Relaxed structures: I4/mcm Hf2Si(001) on Fm-3m LaSb(100)

1 cell of Hf2Si(001) on 2 of LaSb(100), with [010] along [001]; the film is strained by +0.0% and +0.0% in the plane and +0.1% along its normal. The learned potential PET-MAD placed the film on the substrate, for up to three pairs of terminations. DFT then relaxed up to 6 Å on each side of the interface, with the rest of the substrate held and the rest of the film rigid, and the same atoms of each slab alone.

The interface (20 Hf, 8 La, 8 Sb and 10 Si atoms), relaxed in r2SCAN+rVV10:
46
Lattice="4.6235 4.6235 0 -4.6235 4.6235 0 0 0 38.4" pbc="T T F"
Sb -0.004 0.015 7.2
Sb -0.004 4.638 7.2
La -2.312 2.329 7.361
La 2.312 2.33 7.361
La 0.005 0.013 10.489
Sb -2.316 2.323 10.519
Sb 2.307 2.323 10.519
La 0.005 4.637 10.489
Sb -4.615 4.631 13.716
Sb 0.009 4.631 13.716
La -2.302 2.319 13.752
La -2.302 6.943 13.752
La -4.601 4.626 16.846
La 0.021 4.625 16.846
Sb -2.29 2.313 17.664
Sb -2.29 6.937 17.664
Hf 0.024 3.103 19.807
Hf -3.079 4.624 19.807
Hf 3.126 4.624 19.808
Hf 0.024 6.146 19.808
Si -2.288 2.312 21.083
Si -2.288 6.936 21.083
Hf 0.024 1.447 22.316
Hf -1.423 4.624 22.316
Hf 1.471 4.624 22.316
Hf 0.024 7.801 22.315
Si -2.288 2.312 23.631
Si -2.288 6.936 23.631
Hf 0.024 3.179 24.92
Hf -3.153 4.624 24.92
Hf 3.202 4.623 24.921
Hf 0.023 6.072 24.92
Si -2.288 2.312 26.21
Si -2.288 6.935 26.211
Hf 0.023 1.441 27.521
Hf -1.419 4.624 27.52
Hf 1.464 4.625 27.519
Hf 0.022 7.806 27.517
Si -2.29 2.313 28.794
Si -2.289 6.937 28.795
Hf 0.021 3.073 30.108
Hf -3.055 4.625 30.107
Hf 3.1 4.626 30.104
Hf 0.021 6.172 30.106
Si -2.292 2.314 31.245
Si -2.286 6.937 31.243

The strained slab of I4/mcm Hf2Si(001) alone (20 Hf and 10 Si atoms), relaxed in r2SCAN+rVV10:
30
Lattice="4.6235 4.6235 0 -4.6235 4.6235 0 0 0 25.6" pbc="T T F"
Hf 0.024 3.148 7.091
Hf -3.124 4.624 7.092
Hf 3.172 4.624 7.092
Hf 0.024 6.101 7.091
Si -2.288 2.312 8.262
Si -2.288 6.936 8.262
Hf 0.024 1.454 9.578
Hf -1.429 4.624 9.577
Hf 1.477 4.624 9.577
Hf 0.024 7.795 9.577
Si -2.288 2.312 10.9
Si -2.288 6.936 10.899
Hf 0.024 3.178 12.181
Hf -3.153 4.624 12.181
Hf 3.202 4.623 12.182
Hf 0.023 6.072 12.181
Si -2.288 2.312 13.471
Si -2.288 6.935 13.472
Hf 0.023 1.441 14.782
Hf -1.419 4.624 14.781
Hf 1.464 4.625 14.78
Hf 0.022 7.806 14.779
Si -2.29 2.312 16.055
Si -2.289 6.937 16.056
Hf 0.022 3.073 17.369
Hf -3.055 4.625 17.368
Hf 3.1 4.626 17.365
Hf 0.022 6.172 17.367
Si -2.291 2.314 18.506
Si -2.286 6.937 18.504

The interface (20 Hf, 8 La, 8 Sb and 10 Si atoms), relaxed in r2SCAN+rVV10:
46
Lattice="4.6235 4.6235 0 -4.6235 4.6235 0 0 0 38.4" pbc="T T F"
Sb -0.004 0.015 7.027
Sb -0.004 4.638 7.027
La -2.312 2.329 7.188
La 2.312 2.33 7.188
La 0.005 0.013 10.315
Sb -2.316 2.323 10.345
Sb 2.307 2.323 10.345
La 0.005 4.637 10.315
La 2.301 6.932 13.541
Sb 0.019 0.033 13.615
Sb 0 4.598 13.577
La -2.277 6.944 13.566
Sb 1.894 6.854 16.687
La -0.088 4.315 16.798
La -0.047 0.194 16.874
Sb -1.984 6.863 17.729
Si -1.333 2.21 18.808
Hf 0.729 6.245 19.702
Hf -2.38 4.581 19.88
Hf 0.794 3.186 19.97
Hf 3.886 4.505 20.055
Si -1.582 2.28 21.209
Si -1.554 6.837 21.239
Hf 0.744 1.397 22.447
Hf -0.698 4.563 22.478
Hf 2.196 4.576 22.462
Hf 0.755 7.736 22.462
Si -1.562 2.26 23.78
Si -1.562 6.873 23.763
Hf 0.749 3.119 25.053
Hf -2.428 4.565 25.053
Hf 3.926 4.564 25.054
Hf 0.748 6.013 25.053
Si -1.562 2.253 26.325
Si -1.562 6.876 26.359
Hf 0.754 1.387 27.656
Hf -0.696 4.57 27.655
Hf 2.193 4.561 27.657
Hf 0.743 7.744 27.654
Si -1.565 2.252 28.898
Si -1.563 6.878 28.96
Hf 0.723 3.036 30.157
Hf -2.347 4.543 30.155
Hf 3.85 4.591 30.155
Hf 0.767 6.088 30.153
Si -1.568 2.256 31.369

The strained slab of I4/mcm Hf2Si(001) alone (20 Hf and 10 Si atoms), relaxed in r2SCAN+rVV10:
30
Lattice="4.6235 4.6235 0 -4.6235 4.6235 0 0 0 25.92" pbc="T T F"
Si -1.567 2.245 6.65
Hf 0.742 3.06 7.862
Hf -2.383 4.555 7.862
Hf 3.871 4.559 7.862
Hf 0.747 6.054 7.862
Si -1.567 6.869 9.038
Si -1.567 2.245 9.085
Hf 0.744 1.385 10.35
Hf -0.708 4.557 10.349
Hf 2.196 4.557 10.35
Hf 0.744 7.729 10.349
Si -1.567 2.245 11.69
Si -1.568 6.869 11.673
Hf 0.744 3.111 12.959
Hf -2.433 4.557 12.959
Hf 3.922 4.556 12.96
Hf 0.743 6.005 12.959
Si -1.566 2.245 14.231
Si -1.567 6.868 14.265
Hf 0.75 1.379 15.562
Hf -0.7 4.562 15.561
Hf 2.189 4.553 15.562
Hf 0.739 7.736 15.559
Si -1.569 2.244 16.804
Si -1.567 6.87 16.866
Hf 0.719 3.028 18.063
Hf -2.351 4.535 18.061
Hf 3.846 4.583 18.061
Hf 0.762 6.08 18.059
Si -1.573 2.248 19.274

The interface (20 Hf, 8 La, 8 Sb and 10 Si atoms), relaxed in r2SCAN+rVV10:
46
Lattice="4.6235 4.6235 0 -4.6235 4.6235 0 0 0 38.4" pbc="T T F"
Sb -0.004 0.015 7.548
Sb -0.004 4.638 7.548
La -2.312 2.329 7.709
La 2.312 2.33 7.709
La 0.005 0.013 10.837
La 0.005 4.637 10.837
Sb -2.316 2.323 10.867
Sb 2.307 2.323 10.867
La 2.304 2.311 14.098
Sb -0.007 4.625 14.128
Sb 4.615 4.626 14.104
La 2.304 6.941 14.098
Sb 2.181 2.272 17.351
La -0.101 4.614 17.441
La 4.498 4.614 17.36
Sb 2.181 6.956 17.351
Si -0.877 2.334 19.437
Si -0.879 6.889 19.437
Hf 1.395 1.511 20.484
Hf 1.395 7.707 20.481
Hf 2.831 4.611 20.619
Hf -0.119 4.611 20.762
Si -0.958 2.276 21.915
Si -0.958 6.945 21.915
Hf 1.368 3.156 23.153
Hf -1.818 4.611 23.168
Hf 4.531 4.611 23.161
Hf 1.368 6.065 23.153
Si -0.947 2.292 24.47
Si -0.947 6.928 24.47
Hf 1.361 1.435 25.747
Hf -0.083 4.61 25.747
Hf 2.809 4.611 25.746
Hf 1.363 7.789 25.747
Si -0.949 2.298 27.045
Si -0.948 6.922 27.044
Hf 1.361 3.158 28.353
Hf -1.809 4.612 28.355
Hf 4.533 4.61 28.355
Hf 1.363 6.064 28.355
Si -0.95 2.299 29.61
Si -0.951 6.921 29.611
Hf 1.361 1.489 30.83
Hf -0.139 4.608 30.829
Hf 2.861 4.611 30.829
Hf 1.363 7.733 30.831

The strained slab of I4/mcm Hf2Si(001) alone (20 Hf and 10 Si atoms), relaxed in r2SCAN+rVV10:
30
Lattice="4.6235 4.6235 0 -4.6235 4.6235 0 0 0 25.6" pbc="T T F"
Si -0.951 2.299 7.116
Si -0.951 6.922 7.115
Hf 1.361 1.516 8.272
Hf -0.167 4.611 8.272
Hf 2.889 4.611 8.271
Hf 1.361 7.706 8.271
Si -0.951 2.299 9.548
Si -0.951 6.922 9.548
Hf 1.361 3.164 10.824
Hf -1.816 4.611 10.825
Hf 4.538 4.611 10.824
Hf 1.361 6.057 10.825
Si -0.951 2.299 12.156
Si -0.951 6.922 12.156
Hf 1.36 1.435 13.413
Hf -0.085 4.61 13.414
Hf 2.808 4.61 13.413
Hf 1.361 7.788 13.413
Si -0.95 2.298 14.712
Si -0.949 6.922 14.711
Hf 1.36 3.158 16.02
Hf -1.811 4.612 16.022
Hf 4.532 4.61 16.022
Hf 1.361 6.063 16.021
Si -0.951 2.299 17.276
Si -0.952 6.921 17.278
Hf 1.36 1.489 18.497
Hf -0.14 4.608 18.496
Hf 2.86 4.611 18.496
Hf 1.361 7.733 18.498
